Relaxed structures: In0.5625Ga0.4375P/Al0.3125Ga0.6875As0.1875P0.8125 on GaP0.8125Sb0.1875(001)

Each layer is strained to the substrate's lattice, and an alloy is one quasirandom cell.

Bulk In0.5625Ga0.4375P, strained in its (001) plane (7 Ga, 9 In and 16 P atoms), relaxed in r2SCAN+rVV10:
32
Lattice="7.8644 0 0 0 7.8644 0 0 0 11.6225" pbc="T T T"
Ga 3.974 3.97 0.781
In 7.833 3.965 0.779
In 3.969 7.827 0.785
In 7.824 7.817 0.786
P 2.065 4.039 2.155
P 5.809 3.936 2.269
P 1.964 7.753 2.299
P 5.895 0.004 2.413
In 1.978 2.015 3.658
Ga 5.877 2.022 3.67
Ga 1.986 5.841 3.65
Ga 5.882 5.851 3.66
P 0 5.791 4.972
P 3.933 5.805 4.999
P 4.036 2.063 5.11
P 7.754 2.069 5.083
Ga 3.966 3.971 6.474
Ga 7.829 3.968 6.469
In 3.968 7.831 6.485
In 7.821 7.827 6.484
P 1.967 3.938 7.751
P 5.896 4.039 7.872
P 1.973 0.008 7.964
P 5.881 7.759 8.086
In 1.994 2.036 9.415
In 5.878 2.025 9.42
In 1.989 5.841 9.411
Ga 5.878 5.839 9.414
P 7.758 5.879 10.8
P 0.006 1.967 10.924
P 4.041 5.787 10.899
P 3.935 2.076 11.022

Bulk Al0.3125Ga0.6875As0.1875P0.8125, strained in its (001) plane (5 Al, 3 As, 11 Ga and 13 P atoms), relaxed in r2SCAN+rVV10:
32
Lattice="7.8644 0 0 0 7.8644 0 0 0 10.8211" pbc="T T T"
Ga 0.039 3.933 0.644
Al 0.009 0.002 0.688
Al 3.927 0.043 0.722
Al 3.89 3.887 0.673
P 1.96 0.009 2.037
P 5.907 0.006 2.041
P 1.959 3.925 2.041
As 5.903 3.923 2.042
Al 5.905 1.922 3.431
Ga 1.956 1.957 3.388
Ga 1.965 5.909 3.373
Ga 5.899 5.936 3.417
P 0.013 1.953 4.738
P 3.916 1.954 4.737
P 0.013 5.913 4.733
P 3.919 5.912 4.734
Ga 0.043 3.93 6.042
Ga 0.012 0.004 6.087
Ga 3.887 3.936 6.052
Ga 3.92 7.862 6.098
P 1.957 0.005 7.431
P 5.907 0.006 7.426
P 1.958 3.928 7.427
As 5.904 3.928 7.425
Ga 1.927 5.905 8.744
Ga 5.904 1.926 8.82
Al 1.962 1.959 8.778
Ga 5.942 5.94 8.791
P 3.919 1.949 10.139
P 0.014 1.953 10.144
P 0.018 5.912 10.145
As 3.918 5.912 10.149

A superlattice of the two layers (9 Al, 4 As, 26 Ga, 13 In and 44 P atoms), relaxed in r2SCAN:
96
Lattice="7.8644 0 0 0 7.8644 0 0 0 33.6659" pbc="T T T"
Ga 3.952 3.955 0.734
In 7.844 3.952 0.732
In 7.855 7.839 0.807
In 3.938 7.853 0.797
P 2.06 4.017 2.139
P 5.805 3.934 2.217
P 1.967 7.77 2.339
P 5.893 0.009 2.393
Ga 1.985 5.827 3.639
Ga 5.879 5.847 3.632
In 1.976 2.026 3.685
Ga 5.875 2.028 3.651
P 3.937 5.798 4.987
P 7.859 5.786 4.96
P 4.046 2.065 5.111
P 7.742 2.072 5.086
Ga 3.968 3.971 6.474
Ga 7.826 3.97 6.468
In 3.968 7.825 6.482
In 7.818 7.823 6.482
P 1.967 3.942 7.75
P 5.895 4.038 7.871
P 1.972 0.009 7.97
P 5.88 7.756 8.093
In 1.994 2.043 9.423
In 5.88 2.029 9.425
In 1.989 5.839 9.421
Ga 5.879 5.83 9.417
P 7.754 5.858 10.808
P 0.005 1.985 10.938
P 4.046 5.772 10.905
P 3.939 2.09 11.033
Ga 3.978 3.972 12.443
In 7.829 3.967 12.45
In 3.98 7.825 12.386
In 7.812 7.812 12.389
P 2.069 4.049 13.829
P 1.965 7.739 13.869
P 5.895 -0.001 14.025
P 5.806 3.938 13.961
In 1.983 1.967 15.253
Ga 5.877 1.984 15.327
Ga 1.987 5.889 15.293
Ga 5.878 5.885 15.33
P 0.012 5.886 16.643
P 7.788 1.974 16.715
P 3.919 5.906 16.682
P 4.006 1.958 16.757
Ga 0.027 3.949 18.017
Al 3.899 3.95 18.024
Al 7.849 7.847 18.02
Al 3.946 7.847 18.055
P 1.963 3.935 19.387
As 5.894 3.947 19.416
P 5.905 7.843 19.401
P 1.958 7.862 19.354
Ga 1.964 1.951 20.718
Ga 1.961 5.914 20.726
Al 5.897 1.919 20.769
Ga 5.901 5.938 20.803
P 0.015 1.951 22.071
P 3.915 1.951 22.088
P 0.019 5.915 22.1
P 3.91 5.915 22.099
Ga 0.013 0.012 23.439
Ga 0.047 3.923 23.393
Ga 3.884 3.933 23.413
Ga 3.916 0.001 23.459
P 1.954 0.01 24.79
P 5.909 0.008 24.783
P 1.954 3.926 24.79
As 5.909 3.928 24.784
Al 1.959 1.958 26.14
Ga 1.922 5.909 26.106
Ga 5.908 1.924 26.182
Ga 5.946 5.945 26.156
P 0.019 1.943 27.515
P 3.916 1.948 27.493
P 0.02 5.922 27.522
As 3.916 5.915 27.51
Ga 0.044 3.929 28.824
Al 3.89 3.883 28.846
Al 0.016 0.007 28.907
Al 3.922 0.049 28.904
P 5.887 0.018 30.234
P 1.965 3.921 30.22
As 5.902 3.911 30.209
P 1.984 0.013 30.262
Al 5.892 1.934 31.634
Ga 1.978 1.982 31.607
Ga 1.989 5.885 31.575
Ga 5.881 5.927 31.574
P 0.007 1.941 32.908
P 3.946 5.827 32.946
P 7.858 5.919 32.852
P 3.93 2.048 32.984
